Relaxed surfaces of SiW2 (I4/mcm)

Miller indices refer to the conventional cell with roughly a = 6.0 Å, c = 4.9 Å. A slab's termination, or an adsorbate's site, needn't be the most stable one. Unless it was free, the lattice is the bulk crystal's, which may come from another functional.

A (211) slab (10 Si and 20 W atoms), relaxed in r2SCAN:
30
Lattice="4.8636 0 0 -1.1678 7.6111 0 0 0 25.2517" pbc="T T F"
Si 1.916 5.059 7.273
W 0.689 0.815 7.823
W -0.565 5.655 7.975
W 2.938 2.776 8.1
Si 0.504 3.33 8.164
W 1.804 7.343 8.382
Si 4.254 1.483 9.749
W 1.86 4.859 9.907
W -0.582 6.84 10.225
W 1.795 1.887 10.337
W 4.245 3.832 10.632
Si 1.851 7.28 10.874
Si 0.617 5.531 12.059
W 4.283 1.405 12.252
W 1.825 3.359 12.595
W 3.039 5.924 12.657
W 1.749 0.267 13
Si 4.246 3.752 13.193
Si 3.013 2.003 14.378
W 0.619 5.45 14.62
W 3.069 7.396 14.914
W 0.582 2.443 15.027
W 3.004 4.424 15.345
Si 1.778 0.188 15.503
W 3.059 1.939 16.87
Si -0.504 5.953 17.088
W 1.925 6.507 17.151
W 0.565 3.628 17.276
W 0.479 0.857 17.429
Si 2.947 4.224 17.979

A (101) slab (8 Si and 16 W atoms), relaxed in r2SCAN:
24
Lattice="4.8636 0 0 -1.2319 4.705 0 0 0 28.6504" pbc="T T F"
Si -0.586 4.111 7.418
W 0.442 1.838 7.638
W 3.121 0.246 8.159
W 3.033 2.618 9.246
Si 0.603 3.339 9.592
W 0.579 0.769 9.928
W 3.12 0.155 11.154
Si 1.834 2.328 11.494
W -0.594 2.988 11.816
W 0.655 0.679 13.044
Si 3.084 1.379 13.379
W 1.808 3.555 13.721
W -0.512 2.952 14.929
Si 4.308 0.424 15.271
W 1.873 1.124 15.606
W 1.89 3.519 16.835
Si -0.538 4.179 17.157
W 4.272 1.647 17.496
W 1.949 1.034 18.722
Si 0.693 3.168 19.058
W 3.127 3.89 19.404
W 4.27 1.557 20.492
W 0.854 4.669 21.012
Si 1.882 2.396 21.232

A (112) slab (10 Si and 20 W atoms), relaxed in r2SCAN:
30
Lattice="4.8636 0 0 0 8.4054 0 0 0 24.5494" pbc="T T F"
W 0.549 2.101 7.725
Si 1.935 4.235 7.745
Si 1.935 8.373 7.745
W 4.383 4.842 8.222
W 4.383 7.766 8.222
W 3.064 2.101 8.799
W 1.7 6.304 9.281
W 0.626 0.75 10.137
W 0.626 3.453 10.137
Si 2.994 4.259 10.148
Si 2.994 8.349 10.148
W 4.34 6.304 10.811
W 3.072 2.101 11.547
Si 4.312 4.21 12.275
W 1.88 4.975 12.275
W 1.88 7.633 12.275
Si 4.312 8.398 12.275
W 0.688 2.101 13.003
W 4.284 6.304 13.738
W 3.134 0.75 14.412
W 3.134 3.453 14.412
Si 0.766 4.259 14.401
Si 0.766 8.349 14.401
W 2.06 6.304 15.269
W 0.696 2.101 15.751
W 4.241 4.842 16.328
W 4.241 7.766 16.328
W 3.211 2.101 16.824
Si 1.825 4.235 16.805
Si 1.825 8.373 16.805

A (332) slab (18 Si and 36 W atoms), relaxed in r2SCAN:
54
Lattice="8.4054 0 0 0 8.461 0 0 0 24.5729" pbc="T T F"
Si 4.274 3.295 7.3
Si 8.334 3.295 7.3
W 6.304 1.71 7.647
W 6.304 4.817 7.564
W 5.083 7.365 7.627
W 7.525 7.365 7.627
Si 0.222 1.096 8.283
Si 3.98 1.096 8.283
W 2.101 2.732 8.647
W 0.74 5.257 8.707
W 3.463 5.257 8.707
W 2.101 7.923 8.708
W 4.96 3.07 9.849
W 7.649 3.07 9.849
W 6.304 5.873 9.835
W 6.304 0.385 9.888
Si 4.228 7.398 9.897
Si 8.38 7.398 9.897
W 0.75 1.051 11.014
W 3.453 1.051 11.014
W 2.101 3.801 11.025
Si 4.206 5.231 11.099
Si 8.403 5.231 11.099
W 2.101 6.662 11.12
W 6.304 1.713 12.233
Si 0.006 3.113 12.286
Si 4.196 3.113 12.286
W 6.304 4.513 12.34
W 4.949 7.343 12.286
W 7.659 7.343 12.286
Si 4.206 0.995 13.474
Si 8.403 0.995 13.474
W 2.101 2.425 13.548
W 2.101 8.025 13.453
W 0.75 5.175 13.559
W 3.453 5.175 13.559
W 6.304 0.353 14.738
W 4.96 3.156 14.724
W 7.649 3.156 14.724
W 6.304 5.841 14.685
Si 4.228 7.288 14.676
Si 8.38 7.288 14.676
W 0.74 0.969 15.866
W 3.463 0.969 15.866
W 2.101 3.493 15.926
W 2.101 6.764 15.865
Si 0.222 5.129 16.29
Si 3.98 5.129 16.29
W 6.304 4.516 16.926
W 5.083 7.322 16.946
W 7.525 7.322 16.946
W 6.304 1.408 17.009
Si 4.274 2.931 17.273
Si 8.334 2.931 17.273

A (111) slab (14 Si and 28 W atoms), relaxed in r2SCAN with the first 15 atoms held:
42
Lattice="7.7002 0 0 3.1125 7.0431 0 0 0 25.3232" pbc="T T F"
Si 3.81 2.481 10.778
Si 9.216 6.003 10.778
W 9.169 3.465 10.998
W 7.613 0.852 11.575
W 6.15 3.097 11.575
W 4.594 0.485 12.153
Si 2.253 1.468 12.373
Si 7.66 4.989 12.373
W 5.319 5.972 12.592
W 3.763 3.36 13.17
W 10 5.605 13.17
W 8.444 2.992 13.748
Si 0.697 0.454 13.967
Si 6.103 3.976 13.967
W 6.057 1.437 14.187
Si 1.517 1.039 7.397
Si 6.969 4.489 7.397
W 6.813 6.946 7.8
W 4.53 5.458 8.043
W 2.992 2.833 8.505
W 9.207 5.113 8.505
Si 7.538 0.119 8.901
W 7.886 2.629 8.894
Si 5.45 3.325 8.901
W 5.306 0.948 9.495
W 2.203 0.549 9.984
W 6.799 5.315 9.984
W 3.887 5.04 10.53
W 3.018 1.045 14.782
W 7.582 5.86 14.782
W 4.567 5.483 15.278
Si 4.465 2.933 15.521
Si 9.894 6.42 15.521
W 2.145 3.905 15.984
W 0.618 1.318 16.318
W 6.862 3.554 16.318
W 5.421 1.023 16.797
W 5.914 6.36 17.209
Si 3 1.837 17.362
Si 8.299 5.523 17.362
W 4.501 3.96 17.707
W 3.148 6.038 17.707

A (312) slab (14 Si and 28 W atoms), relaxed in r2SCAN:
42
Lattice="4.8636 0 0 0.0642 11.9263 0 0 0 25.1752" pbc="T T F"
Si 3.054 9.564 7.16
W 0.562 10.192 8.103
W 3.172 11.876 8.067
W 4.207 7.572 8.507
Si 1.784 8.051 8.512
Si 4.271 2.259 8.651
W 1.852 5.55 8.651
W 1.794 2.931 9.314
W 4.224 4.734 9.396
W 0.586 0.208 9.774
W 3.083 10.077 9.858
Si 3.009 0.815 10.322
Si 0.642 6.709 10.416
W 0.619 9.192 10.781
W 3.044 7.247 10.888
W 4.303 2.685 11.326
W 1.834 4.59 11.281
Si 1.879 11.149 11.846
Si 4.242 5.193 11.864
W 1.737 1.72 12.308
W 4.313 11.657 12.306
W 0.662 7.127 12.867
W 3.014 9.116 12.869
Si 3.021 3.654 13.311
Si 0.585 9.624 13.329
W 2.96 6.162 13.849
W 0.565 4.257 13.895
W 4.22 1.6 14.287
W 1.845 11.581 14.394
Si 1.757 2.138 14.76
Si 4.254 8.032 14.854
W 4.245 10.697 15.318
W 1.814 8.639 15.401
W 3.039 4.113 15.779
W 0.605 5.916 15.861
W 0.548 3.296 16.524
Si 2.992 6.588 16.524
Si 0.616 0.796 16.664
W 3.056 1.275 16.669
W 4.155 8.897 17.108
W 1.902 10.581 17.072
Si 4.273 11.209 18.015
